Relaxed point defects in Sn5As6O25 (R-3)

Each is one defect in a periodic cell, named by the atoms that it adds and removes. Nearby atoms may have rearranged, and its site needn't be the most stable one. Unless it was free, the lattice is the bulk crystal's, which may come from another functional.

One O vacancy (As18O74Sn15), relaxed in r2SCAN:
107
Lattice="-4.2839 -2.4733 -9.1935 4.2839 2.4733 -18.387 17.1355 -4.9466 9.1935" pbc="T T T"
Sn 0.02 -0.015 -22.777
O 1.445 0.773 -21.597
As 2.928 0.528 -20.892
O 3.12 -1.101 -20.378
O 6.086 -2.17 -20.349
O 2.934 1.471 -19.522
O 15.519 -4.384 -17.26
O 4.515 0.764 -17.31
O 9.765 -1.384 -16.41
O 6.805 -0.377 -16.397
O 1.197 -1.266 -16.152
As 9.951 -3.015 -15.894
As 5.297 0.295 -15.915
As 14.734 -4.767 -15.843
Sn 8.583 -0.013 -15.682
O 11.44 -3.253 -15.199
O 14.276 -3.302 -15.196
O 4.326 -0.867 -15.23
O 12.884 -0.836 -15.208
O 8.687 -3.284 -14.8
O 17.228 -3.292 -14.797
O 5.678 1.534 -14.829
Sn 4.284 -2.493 -14.039
Sn 12.87 -2.467 -14.022
O 8.601 0.012 -13.79
O 2.865 -1.536 -12.875
O 12.748 -4.17 -12.849
O -2.765 -1.708 -12.837
O 5.763 -1.734 -12.803
O 14.36 -1.742 -12.781
O 11.479 -1.563 -12.787
O 7.16 -4.094 -12.364
O 9.996 -4.122 -12.368
O 15.771 -4.107 -12.401
Sn -0.009 -0.009 -12.355
O 4.283 0.82 -12.424
Sn 8.591 -0.002 -11.899
As 3.231 -0.295 -11.775
As 11.5 -4.473 -11.74
As 6.628 -2.669 -11.691
As 15.244 -2.699 -11.7
As 11.874 -0.345 -11.682
O 1.698 0.401 -11.451
O -0.511 -1.672 -11.412
O 7.96 -1.705 -11.189
O 16.556 -1.713 -11.187
O 11.575 -3.638 -10.298
O 2.898 -3.458 -10.317
O 14.445 -3.187 -10.324
O 5.807 -3.089 -10.303
O 3.948 -0.754 -10.345
O 12.687 -0.85 -10.319
Sn 12.897 -2.539 -9.191
Sn 4.239 -2.408 -9.196
O 4.449 -4.097 -8.068
O 11.329 -1.858 -8.084
O 2.69 -1.76 -8.063
O 14.237 -1.488 -8.07
O 5.561 -1.309 -8.089
O 13.187 -4.193 -8.042
O 0.58 -3.233 -7.2
O 9.176 -3.242 -7.198
O 17.646 -3.275 -6.975
O 15.438 -5.348 -6.936
As 5.261 -4.602 -6.705
As 10.507 -2.278 -6.696
As 1.892 -2.247 -6.687
As 13.904 -4.652 -6.612
As 5.636 -0.474 -6.647
Sn 8.544 -4.945 -6.488
O 12.852 -5.767 -5.963
Sn 17.145 -4.937 -6.032
O 9.976 -0.853 -6.023
O 1.365 -0.839 -5.986
O 7.14 -0.824 -6.019
O 5.656 -3.384 -5.6
O 2.776 -3.205 -5.606
O 11.372 -3.212 -5.584
O 14.27 -3.411 -5.512
O 19.9 -3.239 -5.55
O 4.387 -0.777 -5.538
O 8.534 -4.959 -4.597
Sn 4.265 -2.48 -4.365
Sn 12.852 -2.454 -4.348
O 11.458 -6.481 -3.558
O -0.093 -1.655 -3.59
O 8.448 -1.663 -3.587
O 4.252 -4.111 -3.179
O 12.809 -4.08 -3.157
O 5.696 -1.694 -3.188
O 2.86 -1.645 -3.191
Sn 8.553 -4.933 -2.705
As 11.838 -5.241 -2.472
As 7.185 -1.931 -2.493
As 2.401 -0.18 -2.544
O 15.938 -3.68 -2.235
O 10.331 -4.57 -1.99
O 7.37 -3.563 -1.977
O 12.621 -5.71 -1.077
O 1.616 -0.562 -1.127
Sn 0 0 0
O 14.202 -6.418 1.135
O 14.015 -3.846 1.991
O 11.05 -2.776 1.962
As 14.207 -5.474 2.505
O 15.69 -5.72 3.21
Sn 17.115 -4.932 4.39
